Relaxed structures from a DFT study of the reaction Si-N + NH3 → Si-NH2 + H-N of one molecule with one Si-N bond in amorphous Si3N4

They can include metastable forms, forms that only their symmetry keeps from distorting, and reference structures, such as a clean host or a free molecule. Many lattices were held, and may come from another functional. Learned potentials proposed many of the starting structures, and made any amorphous part.

A cell of the film with the gas or its products, at a minimum along the reaction's path (3 H, 65 N and 48 Si atoms), relaxed in r2SCAN+rVV10:
116
Lattice="10.3632 -0.0408 -0.1365 -0.0434 10.8633 -0.0032 -0.1375 -0.0039 10.6154" pbc="T T T"
Si 5.673 2.152 0.15
N 7.405 10.524 0.149
N 2.254 7.393 0.318
Si 1.403 8.904 0.336
N 4.71 3.576 0.43
Si 2.933 3.784 0.419
N 10.057 4.309 0.377
N 7.277 5.459 0.364
N 4.634 6.322 0.389
N 1.819 2.362 0.568
N 2.565 10.144 0.734
N 9.128 1.771 0.934
Si 9.049 7.828 0.868
Si 5.634 5.054 0.951
N 10.294 8.991 1.067
Si 0.205 2.827 1.153
Si 8.749 5.016 1.273
Si 2.278 0.86 1.374
Si 3.234 6.54 1.432
N 2.513 4.969 1.696
N 7.575 8.165 1.748
N 6.337 1.705 1.752
Si 7.273 9.863 1.761
N 9.55 6.494 1.896
Si 7.946 2.188 2.214
N 3.617 1.378 2.289
N 0.966 0.459 2.374
N 8.065 3.886 2.363
N 5.622 10.049 2.48
Si 5.218 0.842 2.711
N 5.557 5.145 2.714
Si 0.018 9.895 2.672
N 8.653 10.235 2.837
N 0.617 3.099 2.87
N 3.747 7.306 2.884
Si 1.694 4.477 3.145
Si 4.707 8.803 3.325
Si 7.525 7.539 3.389
Si 6.979 4.55 3.489
Si -0.057 7.072 3.522
Si 0.817 1.58 3.65
N 0.885 8.594 3.607
Si 4.933 6.361 3.789
N 8.1 1.699 3.903
Si 3.467 2.141 3.87
N 3.04 3.839 4.025
N 7.698 5.96 4.001
N 5.927 7.794 3.966
N 0.891 5.719 4.089
Si 8.714 0.197 4.326
N 4.963 1.402 4.287
N 9.001 7.838 4.464
N 3.601 9.43 4.479
N -0.006 0.499 4.708
N 2.149 1.551 4.768
N 6.637 3.644 4.838
Si 2.053 8.651 4.863
Si 7.75 2.514 5.386
Si 3.392 4.251 5.625
N 4.523 5.729 5.599
Si 8.183 6.391 5.606
Si 1.286 0.543 5.825
N 8.203 10.379 5.823
Si 5.207 1.662 5.93
Si 1.024 5.812 5.867
N 2.159 7.213 5.88
Si 8.851 8.801 5.997
N 4.554 3.208 6.167
N 9.736 5.741 6.207
N 1.98 9.844 6.222
Si 3.829 9.855 6.169
Si 5.847 4.445 6.271
N 6.8 1.56 6.483
N 9.058 2.943 6.452
N 7.579 7.803 6.495
N 7.301 5.259 6.564
N 2.046 4.595 6.65
N 4.338 0.494 6.797
Si 3.658 7.036 6.755
N 4.683 8.449 6.768
Si 8.765 4.568 7.075
N 10.069 8.746 7.158
Si 7.616 0.269 7.298
N 0.669 0.796 7.372
Si 6.3 8.29 7.476
Si 9.883 1.968 7.693
Si 1.083 9.965 7.933
N 5.574 4.226 8.143
N 6.634 9.912 8.099
Si 2 3.681 8.234
Si 3.635 1 8.302
N 3.135 2.526 8.413
H 4.669 3.756 8.351
N 8.739 0.935 8.52
N 3.428 6.884 8.474
N 0.317 3.364 8.57
H 6.288 3.583 8.623
H 5.606 5.137 8.598
Si 10.034 7.812 8.642
N 2.677 10.46 8.636
N 8.562 4.967 8.729
N 6.194 7.043 8.751
N 0.502 6.316 8.888
Si 10.153 4.732 9.338
N 0.742 9.049 9.367
Si 7.584 6.214 9.451
Si 2.092 6.377 9.463
Si 4.721 7.304 9.617
N 2.274 4.684 9.658
Si 5.992 10.186 9.675
N 6.836 2.336 9.778
N 8.719 7.5 9.805
N 4.72 0.654 9.876
N 4.785 8.981 10.019
Si 8.051 1.238 10.128
Si 3.518 10.132 10.058

A cell of the film after the reaction (3 H, 65 N and 48 Si atoms), relaxed in r2SCAN+rVV10:
116
Lattice="10.3632 -0.0408 -0.1365 -0.0434 10.8633 -0.0032 -0.1375 -0.0039 10.6154" pbc="T T T"
Si 5.664 2.14 0.148
N 7.396 10.494 0.166
N 2.237 7.387 0.319
N 4.685 3.551 0.44
Si 2.914 3.77 0.411
N 10.022 4.293 0.382
N 7.259 5.444 0.398
N 4.621 6.303 0.39
Si 1.389 8.899 0.352
N 1.794 2.35 0.573
N 2.556 10.133 0.747
Si 9.04 7.821 0.892
N 9.118 1.75 0.961
Si 5.606 5.026 0.954
N 10.284 8.98 1.091
Si 0.185 2.813 1.166
Si 8.728 5 1.301
Si 2.266 0.85 1.384
Si 3.223 6.531 1.428
N 2.493 4.962 1.686
N 6.315 1.689 1.766
N 7.563 8.153 1.766
Si 7.256 9.851 1.778
N 9.541 6.481 1.909
Si 7.921 2.173 2.224
N 3.597 1.367 2.306
N 0.956 0.451 2.389
N 8.045 3.869 2.394
N 5.605 10.032 2.495
Si 5.198 0.828 2.723
N 5.538 5.12 2.732
Si 0.004 9.893 2.688
N 0.597 3.096 2.878
N 3.73 7.293 2.886
N 8.638 10.22 2.858
Si 1.681 4.471 3.135
Si 4.69 8.785 3.335
Si 7.498 7.524 3.393
Si 6.956 4.536 3.521
Si -0.054 7.068 3.519
N 0.868 8.593 3.624
Si 0.807 1.579 3.66
Si 4.901 6.337 3.804
N 8.061 1.686 3.917
Si 3.457 2.142 3.885
N 3.02 3.838 4.016
N 7.696 5.946 4.005
N 5.907 7.77 3.977
N 0.889 5.718 4.086
Si 8.698 0.194 4.34
N 4.957 1.403 4.297
N 8.993 7.821 4.486
N 3.588 9.416 4.491
N -0.025 0.51 4.723
N 2.136 1.55 4.78
N 6.652 3.679 4.92
Si 2.04 8.648 4.876
Si 7.714 2.484 5.402
Si 3.368 4.247 5.617
N 4.498 5.718 5.593
Si 8.235 6.431 5.563
Si 1.273 0.542 5.837
N 8.195 10.379 5.841
Si 5.173 1.641 5.948
Si 1.033 5.811 5.859
N 2.15 7.21 5.887
Si 8.847 8.812 6.022
N 4.484 3.171 6.158
N 9.732 5.713 6.188
N 1.96 9.838 6.229
Si 3.813 9.837 6.185
Si 5.786 4.376 6.357
N 6.769 1.531 6.486
N 9.025 2.917 6.454
N 7.581 7.795 6.51
N 2.028 4.592 6.645
N 7.288 5.302 6.576
N 4.316 0.472 6.814
Si 3.657 7.012 6.757
N 4.68 8.434 6.773
Si 8.835 4.53 7.096
N 10.061 8.735 7.176
Si 7.598 0.271 7.318
N 0.652 0.786 7.386
H 7.023 5.873 7.375
Si 6.294 8.312 7.488
Si 9.863 1.951 7.707
Si 1.07 9.956 7.95
N 5.614 4.278 8.079
N 6.623 9.918 8.112
Si 1.982 3.682 8.225
Si 3.611 0.979 8.319
N 3.052 2.479 8.428
H 4.841 3.677 8.366
N 8.728 0.921 8.538
N 0.266 3.405 8.525
N 3.407 6.88 8.472
H 6.419 3.984 8.644
N 2.668 10.424 8.645
N 8.543 5.001 8.72
Si 10.012 7.816 8.67
N 6.216 7.07 8.752
N 0.484 6.324 8.892
Si 10.14 4.748 9.356
N 0.704 9.062 9.394
Si 7.551 6.212 9.507
Si 2.079 6.374 9.462
Si 4.718 7.259 9.597
N 2.229 4.674 9.66
Si 5.977 10.167 9.693
N 6.844 2.316 9.815
N 8.708 7.486 9.839
N 4.705 0.632 9.885
N 4.777 8.949 10.019
Si 3.51 10.1 10.068
Si 8.038 1.216 10.154

A cell of the film with the gas or its products, at a minimum along the reaction's path (3 H, 65 N and 48 Si atoms), relaxed in r2SCAN+rVV10:
116
Lattice="10.3632 -0.0408 -0.1365 -0.0434 10.8633 -0.0032 -0.1375 -0.0039 10.6154" pbc="T T T"
Si 5.619 2.168 0.234
N 7.367 10.557 0.219
N 10.056 4.354 0.419
N 4.595 6.357 0.432
N 2.199 7.422 0.375
Si 1.336 8.928 0.39
N 4.662 3.598 0.532
Si 2.898 3.826 0.503
N 7.249 5.471 0.474
N 1.799 2.396 0.642
N 2.496 10.174 0.8
Si 8.964 7.826 0.868
N 9.109 1.807 0.984
Si 5.599 5.102 1.02
N 10.219 9.005 1.103
Si 0.185 2.871 1.213
Si 8.751 5.07 1.303
Si 2.24 0.888 1.455
Si 3.2 6.59 1.48
N 6.304 1.779 1.841
N 2.5 5.01 1.793
N 7.515 8.195 1.796
Si 7.238 9.895 1.824
N 9.505 6.537 1.964
Si 7.933 2.23 2.259
N 0.916 0.488 2.443
N 3.577 1.398 2.392
N 8.116 3.925 2.404
N 5.607 10.141 2.579
Si -0.031 9.909 2.7
Si 5.2 0.933 2.834
N 5.536 5.213 2.754
N 0.61 3.132 2.938
N 3.722 7.391 2.91
N 8.619 10.243 2.899
Si 1.682 4.511 3.241
Si 6.999 4.62 3.443
Si 10.278 7.07 3.436
Si 7.496 7.599 3.442
Si 4.678 8.886 3.377
N 0.853 8.632 3.65
Si 0.764 1.606 3.722
Si 4.91 6.453 3.795
N 8.09 1.711 3.935
Si 3.394 2.169 3.951
N 5.898 7.873 4.011
N 7.626 6.016 4.081
N 3.027 3.864 4.154
N 0.863 5.759 4.162
Si 8.681 0.206 4.384
N 4.911 1.539 4.414
N 8.971 7.866 4.531
N 3.561 9.507 4.524
N 6.659 3.645 4.732
N -0.051 0.528 4.785
N 2.091 1.586 4.852
Si 2.022 8.711 4.905
Si 7.752 2.531 5.403
N 4.53 5.811 5.523
Si 3.403 4.343 5.736
Si 8.143 6.438 5.679
Si 1.232 0.572 5.9
Si 5.878 4.581 5.922
Si 0.989 5.863 5.939
N 2.13 7.268 5.929
N 8.155 10.411 5.886
Si 5.189 1.788 6.069
Si 8.809 8.835 6.062
Si 3.79 9.95 6.215
N 9.678 5.754 6.259
N 1.945 9.885 6.278
N 4.684 3.434 6.407
N 6.796 1.625 6.521
N 9.061 2.958 6.462
N 7.524 7.839 6.548
N 7.223 5.244 6.627
N 2.049 4.681 6.734
Si 3.604 7.161 6.84
N 4.642 8.547 6.819
N 4.294 0.592 6.867
Si 8.732 4.552 7.115
N 10.025 8.755 7.216
Si 7.585 0.331 7.359
N 0.627 0.809 7.447
Si 6.263 8.375 7.547
Si 9.869 2.001 7.752
H 5.511 4.963 8.033
Si 1.033 9.973 7.998
N 6.58 10.003 8.159
Si 1.993 3.734 8.309
Si 3.58 1.037 8.387
N 3.08 2.55 8.446
N 3.374 6.961 8.536
N 8.708 0.991 8.579
N 0.307 3.405 8.608
Si 9.941 7.808 8.716
N 2.638 10.475 8.698
N 8.535 4.914 8.758
N 6.143 7.197 8.802
H 6.347 3.712 8.867
N 5.902 4.665 8.909
N 0.469 6.333 8.918
Si 10.114 4.764 9.372
Si 7.324 6.003 9.417
N 0.673 9.058 9.423
H 5.067 4.471 9.478
Si 2.045 6.416 9.521
N 2.273 4.729 9.731
Si 4.686 7.37 9.671
Si 5.942 10.238 9.748
N 8.63 7.409 9.834
N 6.778 2.311 9.851
N 4.652 0.693 9.97
N 4.736 9.036 10.114
Si 3.461 10.166 10.136
Si 8.021 1.258 10.192

A cell of the film with the gas or its products, at a minimum along the reaction's path (3 H, 65 N and 48 Si atoms), relaxed in r2SCAN+rVV10:
116
Lattice="10.3632 -0.0408 -0.1365 -0.0434 10.8633 -0.0032 -0.1375 -0.0039 10.6154" pbc="T T T"
Si 5.631 2.049 0.241
N 7.361 10.56 0.21
N 4.549 3.481 0.328
N 10.097 4.352 0.423
N 4.586 6.382 0.374
N 2.203 7.414 0.352
Si 1.348 8.924 0.374
Si 2.763 3.814 0.517
N 7.423 5.629 0.533
N 1.748 2.369 0.633
Si 5.724 5.136 0.658
N 2.508 10.174 0.792
Si 8.988 7.825 0.85
N 9.097 1.795 0.984
N 10.234 9.023 1.084
Si 0.158 2.859 1.221
Si 8.832 5.1 1.343
Si 3.229 6.58 1.442
Si 2.237 0.878 1.456
N 2.502 4.998 1.788
N 7.547 8.204 1.781
Si 7.25 9.893 1.819
N 6.278 1.804 1.855
N 9.586 6.566 1.966
Si 7.93 2.245 2.254
N 3.578 1.419 2.378
N 8.149 3.928 2.398
N 0.923 0.488 2.452
N 5.553 5.176 2.572
N 5.612 10.142 2.573
Si -0.026 9.912 2.687
Si 5.193 0.927 2.848
N 0.614 3.136 2.939
N 3.723 7.379 2.875
N 8.629 10.258 2.892
Si 1.684 4.517 3.249
Si 6.961 4.618 3.377
Si 7.507 7.586 3.414
Si 4.678 8.867 3.356
Si -0.054 7.13 3.578
Si 0.768 1.615 3.722
Si 4.947 6.404 3.672
N 0.86 8.654 3.652
N 8.069 1.721 3.927
Si 3.394 2.182 3.946
N 5.9 7.847 3.955
N 3.036 3.872 4.149
N 7.599 6.004 4.057
N 0.875 5.764 4.165
Si 8.679 0.225 4.376
N 4.905 1.55 4.415
N 8.979 7.853 4.51
N 3.57 9.507 4.504
N 6.64 3.683 4.725
N -0.059 0.564 4.791
N 2.096 1.595 4.847
Si 2.03 8.721 4.9
Si 7.74 2.564 5.388
N 4.536 5.816 5.496
Si 3.417 4.358 5.73
Si 8.133 6.432 5.658
Si 1.234 0.585 5.893
Si 0.988 5.869 5.94
N 2.134 7.276 5.914
N 8.159 10.416 5.87
Si 5.875 4.607 5.954
Si 8.818 8.836 6.037
Si 5.193 1.811 6.069
N 9.672 5.758 6.243
Si 3.802 9.96 6.193
N 1.958 9.901 6.265
N 4.687 3.45 6.434
N 6.8 1.637 6.505
N 9.054 2.975 6.457
N 7.527 7.849 6.511
N 2.051 4.677 6.724
N 7.216 5.262 6.66
Si 3.634 7.152 6.781
N 4.654 8.558 6.79
N 4.294 0.607 6.855
Si 8.726 4.568 7.124
N 10.039 8.772 7.191
Si 7.59 0.344 7.337
N 0.638 0.826 7.442
Si 6.277 8.392 7.514
Si 9.866 2.013 7.737
Si 1.046 9.987 7.981
N 6.587 10.018 8.133
Si 1.996 3.731 8.29
Si 3.588 1.045 8.374
N 3.12 2.575 8.478
N 3.395 6.938 8.481
N 8.707 1.001 8.567
N 0.321 3.396 8.602
H 5.215 4.904 8.7
Si 9.973 7.824 8.684
N 2.641 10.498 8.69
N 8.571 4.93 8.764
N 6.178 7.247 8.782
N 0.49 6.341 8.885
H 6.385 3.872 9.324
N 5.963 4.831 9.394
Si 10.146 4.768 9.367
Si 7.389 6.066 9.423
N 0.708 9.062 9.399
Si 2.065 6.426 9.488
Si 4.694 7.376 9.61
N 2.251 4.729 9.725
Si 5.953 10.207 9.724
N 8.671 7.465 9.798
N 6.776 2.31 9.875
H 4.342 3.571 9.904
N 4.669 0.667 9.956
N 4.73 9.031 10.082
Si 3.464 10.162 10.12
Si 8.027 1.252 10.182

A cell of the film after the reaction (3 H, 65 N and 48 Si atoms), relaxed in r2SCAN+rVV10:
116
Lattice="10.3632 -0.0408 -0.1365 -0.0434 10.8633 -0.0032 -0.1375 -0.0039 10.6154" pbc="T T T"
Si 5.639 2.073 0.202
N 7.376 10.572 0.192
N 2.213 7.436 0.338
N 10.105 4.369 0.404
N 4.597 6.413 0.372
Si 1.354 8.942 0.36
Si 2.802 3.846 0.453
N 7.426 5.641 0.517
N 1.783 2.396 0.616
Si 5.727 5.157 0.643
N 4.594 3.497 0.675
Si 8.994 7.838 0.834
N 2.516 10.191 0.775
N 9.114 1.817 0.962
N 10.24 9.038 1.069
Si 0.182 2.877 1.2
Si 8.838 5.114 1.326
Si 2.252 0.895 1.439
Si 3.235 6.603 1.433
H 4.587 3.369 1.697
N 6.304 1.784 1.831
N 2.504 5.02 1.754
N 7.557 8.218 1.771
Si 7.263 9.908 1.804
N 9.597 6.58 1.947
Si 7.944 2.256 2.238
N 0.934 0.508 2.432
N 3.591 1.407 2.381
N 8.151 3.942 2.381
N 5.571 5.215 2.588
N 5.625 10.144 2.56
Si -0.016 9.929 2.671
Si 5.215 0.923 2.838
N 0.627 3.151 2.919
N 3.732 7.396 2.872
N 8.64 10.277 2.875
Si 1.7 4.532 3.218
Si 4.691 8.878 3.35
Si 6.981 4.642 3.375
Si 7.521 7.603 3.406
Si -0.041 7.145 3.559
N 0.875 8.669 3.631
Si 0.777 1.632 3.706
Si 4.954 6.428 3.677
N 8.082 1.738 3.914
Si 3.404 2.177 3.945
N 7.637 6.022 4.045
N 5.915 7.863 3.956
N 3.058 3.878 4.119
N 0.889 5.777 4.144
Si 8.689 0.24 4.361
N 4.925 1.558 4.404
N 8.996 7.877 4.498
N 3.581 9.525 4.492
N 6.653 3.7 4.717
N -0.048 0.575 4.773
N 2.101 1.613 4.842
Si 2.041 8.736 4.883
Si 7.752 2.578 5.375
N 4.542 5.831 5.489
Si 8.15 6.451 5.648
Si 3.427 4.368 5.705
Si 1.239 0.595 5.881
Si 5.883 4.62 5.949
Si 1 5.88 5.918
N 2.144 7.29 5.896
N 8.173 10.432 5.858
Si 8.832 8.853 6.024
Si 5.206 1.823 6.061
N 9.686 5.771 6.234
N 1.966 9.914 6.25
Si 3.811 9.973 6.182
N 9.067 2.989 6.444
N 4.693 3.461 6.419
N 6.813 1.652 6.495
N 7.542 7.865 6.5
N 7.225 5.281 6.645
N 2.062 4.686 6.698
N 4.305 0.62 6.843
Si 3.643 7.167 6.768
N 4.667 8.572 6.773
Si 8.733 4.58 7.106
N 10.051 8.782 7.178
Si 7.603 0.358 7.325
N 0.646 0.836 7.43
Si 6.287 8.403 7.499
Si 9.881 2.03 7.727
Si 1.055 9.995 7.967
N 6.599 10.03 8.119
Si 2.015 3.749 8.269
Si 3.591 1.055 8.36
N 3.108 2.572 8.476
N 3.393 6.978 8.468
N 8.72 1.018 8.555
N 0.332 3.424 8.588
N 8.551 4.933 8.749
Si 9.974 7.835 8.675
N 2.655 10.497 8.671
H 5.099 4.831 8.791
N 6.175 7.244 8.758
N 0.492 6.348 8.884
H 6.344 3.866 9.342
Si 10.127 4.784 9.349
N 5.899 4.812 9.428
Si 7.37 6.067 9.409
N 0.711 9.075 9.387
Si 2.072 6.449 9.473
Si 4.697 7.393 9.597
N 2.319 4.758 9.68
Si 5.966 10.224 9.71
N 6.787 2.324 9.848
N 8.668 7.475 9.783
N 4.674 0.687 9.942
N 4.746 9.049 10.07
Si 3.474 10.173 10.105
Si 8.039 1.267 10.167

A cell of the film with the gas or its products, at a minimum along the reaction's path (3 H, 65 N and 48 Si atoms), relaxed in r2SCAN+rVV10:
116
Lattice="10.3632 -0.0408 -0.1365 -0.0434 10.8633 -0.0032 -0.1375 -0.0039 10.6154" pbc="T T T"
Si 5.67 2.178 0.111
N 7.387 10.508 0.208
N 2.229 7.402 0.345
N 4.704 3.596 0.418
Si 2.941 3.791 0.448
N 10.062 4.329 0.426
N 7.247 5.497 0.389
N 4.608 6.345 0.394
Si 1.394 8.916 0.357
N 1.835 2.352 0.577
N 2.561 10.154 0.749
Si 5.604 5.07 0.925
Si 9.019 7.834 0.903
N 9.139 1.764 0.961
Si 0.22 2.827 1.149
N 10.288 8.974 1.09
Si 8.723 5.029 1.262
Si 2.288 0.86 1.41
Si 3.233 6.572 1.449
N 6.283 1.741 1.738
N 2.554 4.983 1.756
N 7.549 8.161 1.795
Si 7.26 9.863 1.817
N 9.514 6.495 1.948
Si 7.893 2.167 2.192
N 8.014 3.883 2.315
N 0.979 0.425 2.422
N 3.599 1.388 2.359
N 5.635 10.108 2.572
N 5.523 5.196 2.689
Si 0.007 9.872 2.679
Si 5.229 0.915 2.791
N 0.723 3.084 2.844
N 3.732 7.37 2.888
N 8.674 10.191 2.883
Si 1.755 4.491 3.202
Si 6.929 4.572 3.427
Si 7.513 7.536 3.435
Si 4.704 8.856 3.37
H 9.507 3.651 3.582
Si -0.067 7.075 3.565
Si 0.835 1.565 3.658
N 0.86 8.605 3.654
Si 4.905 6.412 3.77
N 7.924 1.608 3.861
Si 3.432 2.145 3.926
N 5.914 7.82 3.995
N 3.063 3.842 4.15
N 7.637 5.945 4.072
N 0.887 5.72 4.152
Si 8.662 0.195 4.348
N 4.935 1.512 4.373
N 8.988 7.799 4.519
N 3.583 9.469 4.517
N 10.271 0.631 4.642
N 9.358 3.609 4.58
N 6.601 3.63 4.746
N 2.121 1.563 4.822
H 9.406 4.569 4.928
Si 2.036 8.695 4.9
H 10.173 3.193 5.026
Si 7.874 2.603 5.331
N 4.52 5.781 5.541
Si 8.125 6.39 5.691
Si 3.41 4.289 5.753
N 8.209 10.352 5.849
Si 1.219 0.596 5.883
N 2.14 7.251 5.922
Si 5.267 1.758 6.02
Si 5.864 4.533 5.995
Si 1.004 5.855 5.953
Si 8.844 8.788 6.034
N 1.943 9.894 6.238
Si 3.81 9.931 6.204
N 9.672 5.713 6.282
N 6.866 1.559 6.427
N 4.68 3.378 6.444
N 7.556 7.799 6.545
N 2.028 4.632 6.723
N 7.208 5.216 6.67
N 4.342 0.572 6.822
N 8.923 2.917 6.76
Si 3.641 7.103 6.792
N 4.664 8.504 6.793
Si 8.67 4.537 7.236
N 10.066 8.726 7.185
Si 7.62 0.288 7.315
N 0.637 0.805 7.443
Si 6.275 8.324 7.514
Si 9.851 1.954 7.85
Si 1.072 9.976 7.962
N 6.618 9.938 8.126
Si 3.627 1.013 8.335
Si 1.982 3.689 8.311
N 3.05 2.495 8.436
N 3.402 6.915 8.493
N 8.753 0.834 8.605
N 2.695 10.433 8.631
N 0.311 3.367 8.681
Si 10.011 7.832 8.686
N 8.555 5.028 8.827
N 6.165 7.056 8.756
N 0.49 6.34 8.918
Si 10.159 4.765 9.395
N 0.72 9.074 9.399
Si 7.531 6.247 9.482
Si 2.081 6.397 9.492
Si 4.707 7.312 9.624
N 2.252 4.711 9.716
Si 5.985 10.202 9.709
N 6.86 2.312 9.785
N 8.686 7.527 9.841
N 4.703 0.665 9.893
N 4.782 8.988 10.048
Si 3.515 10.135 10.072
Si 8.04 1.206 10.166

A cell of the film with the gas or its products, at a minimum along the reaction's path (3 H, 65 N and 48 Si atoms), relaxed in r2SCAN+rVV10:
116
Lattice="10.3632 -0.0408 -0.1365 -0.0434 10.8633 -0.0032 -0.1375 -0.0039 10.6154" pbc="T T T"
Si 5.669 2.203 0.142
N 7.347 10.541 0.2
N 2.204 7.441 0.339
N 4.702 3.62 0.411
Si 2.939 3.816 0.406
N 10.058 4.357 0.359
N 7.259 5.481 0.404
N 4.613 6.366 0.388
Si 1.34 8.965 0.412
N 1.852 2.375 0.48
N 2.525 10.182 0.808
N 9.124 1.819 0.935
Si 5.606 5.088 0.927
Si 9.021 7.901 0.93
Si 0.242 2.856 1.085
N 10.258 9.062 1.179
Si 8.766 5.056 1.272
Si 2.243 0.922 1.413
Si 3.231 6.609 1.426
N 2.579 5.02 1.714
N 6.336 1.802 1.808
N 7.529 8.197 1.795
Si 7.22 9.899 1.808
N 9.518 6.536 1.935
Si 7.974 2.224 2.237
N 3.601 1.438 2.32
N 0.905 0.593 2.395
N 8.143 3.93 2.404
N 5.589 10.144 2.544
N 0.748 3.165 2.705
N 5.552 5.195 2.69
Si 5.207 0.951 2.776
Si 0.007 10.015 2.817
N 3.745 7.386 2.868
N 8.572 10.281 2.866
Si 1.737 4.528 3.123
Si 6.985 4.601 3.433
Si 7.507 7.59 3.434
Si 4.683 8.882 3.354
Si -0.051 7.115 3.537
N 0.896 8.605 3.636
Si 0.71 1.727 3.736
Si 4.931 6.437 3.743
Si 3.384 2.129 3.899
N 8.176 1.748 3.974
N 5.905 7.866 3.99
N 2.998 3.827 4.131
N 0.874 5.739 4.113
N 7.606 6.002 4.075
Si 8.686 0.185 4.37
N 4.914 1.532 4.372
H 10.003 3.729 4.367
N 8.991 7.849 4.506
N 3.577 9.465 4.525
N 0.015 0.255 4.614
N 2.139 1.443 4.775
N 6.633 3.656 4.756
Si 2.043 8.663 4.895
N 0.163 3.03 4.977
H 1.043 3.433 5.304
Si 7.636 2.483 5.438
N 4.513 5.79 5.503
H 9.982 2.836 5.709
Si 3.399 4.319 5.703
Si 8.128 6.405 5.668
Si 1.25 0.459 5.802
Si 0.976 5.854 5.904
N 2.134 7.224 5.909
N 8.181 10.395 5.878
Si 5.129 1.743 6.041
Si 5.836 4.57 5.98
Si 8.838 8.816 6.036
N 9.649 5.658 6.213
Si 3.799 9.898 6.21
N 1.965 9.82 6.289
N 4.655 3.4 6.406
N 6.72 1.5 6.487
N 7.56 7.817 6.542
N 8.802 2.921 6.673
N 2.026 4.653 6.688
N 7.159 5.268 6.662
N 4.253 0.55 6.848
Si 3.621 7.097 6.796
N 4.662 8.488 6.8
Si 8.623 4.567 7.179
N 10.045 8.751 7.201
N 0.576 0.804 7.323
Si 7.572 0.266 7.351
Si 6.272 8.312 7.521
Si 9.817 1.944 7.802
Si 1.03 9.989 7.984
N 6.585 9.927 8.146
Si 1.964 3.718 8.268
Si 3.566 1.032 8.366
N 3.035 2.531 8.383
N 3.384 6.933 8.494
N 8.72 0.869 8.595
N 0.263 3.402 8.558
Si 9.981 7.86 8.707
N 2.607 10.495 8.699
N 8.525 5.052 8.779
N 6.158 7.071 8.775
N 0.467 6.371 8.883
Si 10.129 4.792 9.335
N 0.658 9.114 9.441
Si 7.524 6.256 9.502
Si 2.049 6.428 9.486
Si 4.691 7.335 9.622
N 2.219 4.732 9.677
Si 5.934 10.225 9.719
N 6.823 2.318 9.769
N 4.665 0.688 9.92
N 8.679 7.54 9.869
N 4.731 9.012 10.047
Si 3.461 10.162 10.118
Si 8.011 1.233 10.178

A cell of the film with the gas or its products, at a minimum along the reaction's path (3 H, 65 N and 48 Si atoms), relaxed in r2SCAN+rVV10:
116
Lattice="10.3632 -0.0408 -0.1365 -0.0434 10.8633 -0.0032 -0.1375 -0.0039 10.6154" pbc="T T T"
Si 5.652 2.186 0.092
N 7.382 10.511 0.201
N 2.23 7.418 0.336
N 4.699 3.61 0.4
N 10.058 4.335 0.409
N 7.245 5.511 0.372
N 4.608 6.359 0.379
Si 1.389 8.931 0.359
Si 2.938 3.801 0.45
N 1.835 2.356 0.554
N 2.538 10.181 0.756
N 9.132 1.771 0.941
Si 5.601 5.083 0.908
Si 9.027 7.848 0.898
Si 0.225 2.837 1.14
N 10.288 8.999 1.094
Si 8.721 5.035 1.246
Si 2.254 0.882 1.442
Si 3.236 6.585 1.439
N 6.253 1.744 1.709
N 2.559 5 1.749
N 7.54 8.156 1.772
Si 7.251 9.858 1.808
N 9.52 6.502 1.934
Si 7.866 2.16 2.154
N 7.976 3.876 2.259
N 3.581 1.392 2.372
N 0.938 0.491 2.465
N 5.628 10.116 2.559
N 5.517 5.213 2.666
Si 0.006 9.904 2.693
Si 5.215 0.924 2.787
N 0.745 3.125 2.797
N 3.733 7.384 2.878
N 8.658 10.163 2.879
Si 1.754 4.5 3.192
Si 6.922 4.573 3.393
Si 7.511 7.536 3.412
Si 4.707 8.864 3.36
H 9.342 3.629 3.543
Si -0.057 7.081 3.552
N 0.863 8.616 3.65
Si 0.726 1.67 3.721
N 7.86 1.558 3.806
Si 4.906 6.42 3.755
Si 3.397 2.132 3.94
N 7.637 5.941 4.034
N 5.918 7.826 3.984
N 3.063 3.844 4.142
N 0.894 5.733 4.144
Si 8.628 0.173 4.335
N 4.912 1.498 4.38
N 9.369 3.424 4.524
N 8.99 7.783 4.514
N 3.591 9.477 4.509
N 10.239 0.571 4.654
N 6.57 3.62 4.695
N 2.065 1.603 4.845
H 9.669 4.302 4.933
Si 2.047 8.699 4.89
Si 7.918 2.629 5.214
N 4.528 5.783 5.526
Si 8.154 6.372 5.637
Si 3.416 4.286 5.742
N 8.161 10.331 5.839
Si 1.201 0.578 5.872
Si 1.022 5.853 5.933
N 2.15 7.254 5.913
Si 5.302 1.777 6.011
Si 5.867 4.524 5.956
Si 8.838 8.779 6.029
H 9.923 3.119 6.189
N 1.961 9.897 6.234
Si 3.832 9.941 6.192
N 9.69 5.683 6.264
N 6.931 1.642 6.422
N 4.69 3.384 6.44
N 7.572 7.765 6.542
N 7.222 5.187 6.628
N 9.071 2.916 6.744
N 2.041 4.637 6.723
N 4.398 0.571 6.824
Si 3.652 7.107 6.78
N 4.679 8.507 6.779
Si 8.673 4.592 7.233
N 10.072 8.727 7.171
Si 7.62 0.304 7.294
N 0.654 0.783 7.453
Si 6.29 8.325 7.496
Si 9.92 1.891 7.954
Si 1.1 9.96 7.955
N 6.626 9.948 8.115
Si 3.648 1.01 8.325
Si 2.012 3.697 8.309
N 3.062 2.489 8.411
N 3.406 6.928 8.481
N 8.746 0.844 8.614
N 2.711 10.43 8.625
N 0.342 3.355 8.698
N 6.17 7.068 8.747
Si 10.015 7.838 8.676
N 8.559 5.027 8.825
N 0.495 6.343 8.906
Si 10.176 4.771 9.391
N 0.724 9.076 9.393
Si 7.533 6.264 9.479
Si 2.089 6.41 9.484
Si 4.709 7.328 9.613
N 2.261 4.722 9.709
Si 5.98 10.21 9.698
N 6.844 2.306 9.762
N 8.696 7.535 9.833
N 4.699 0.672 9.888
N 4.777 9.001 10.047
Si 3.508 10.151 10.086
Si 8.022 1.208 10.172
